Relaxed crystal structures

Y2FeC4 (Ibam), relaxed in r2SCAN:
{"group": "Ibam", "cell": {"a": 7.452, "b": 9.663, "c": 5.009}, "sites": [["Y", "8j", 0.1579, 0.3559, 0], ["Fe", "4a", 0, 0, 0.25], ["C", "8j", 0.1638, 0.6286, 0], ["C", "8j", 0.1648, 0.0777, 0]]}

YC (C2/m), relaxed in r2SCAN:
{"group": "C2/m", "cell": {"a": 12.254, "b": 3.535, "c": 8.909, "beta": 131.24}, "sites": [["Y", "4i", 0.0618, 0, 0.367], ["Y", "4i", 0.2986, 0, 0.8877], ["C", "4i", 0.3799, 0, 0.2064], ["C", "4i", 0.4246, 0, 0.4014]]}

Y5Al3C4 (P4/mbm), relaxed in r2SCAN:
{"group": "P4/mbm", "cell": {"a": 10.904, "c": 3.514}, "sites": [["Y", "2c", 0, 0.5, 0.5], ["Y", "8i", 0.0504, 0.2293, 0], ["Al", "2b", 0, 0, 0.5], ["Al", "4h", 0.2043, 0.7043, 0.5], ["C", "4g", 0.1329, 0.6329, 0], ["C", "4h", 0.3378, 0.8378, 0.5]]}

Y4C5 (Pmc21), relaxed in r2SCAN:
{"group": "Pmc2_1", "cell": {"a": 3.679, "b": 6.588, "c": 11.95}, "sites": [["Y", "2a", 0, 0.8589, 0.1957], ["Y", "2a", 0, 0.6414, 0.8046], ["Y", "2b", 0.5, 0.9842, 0.9574], ["Y", "2b", 0.5, 0.4976, 0.0452], ["C", "2a", 0, 0.7343, -0.0009], ["C", "2b", 0.5, 0.868, 0.652], ["C", "2b", 0.5, 0.8819, 0.7629], ["C", "2b", 0.5, 0.6772, 0.3428], ["C", "2b", 0.5, 0.6074, 0.2391]]}
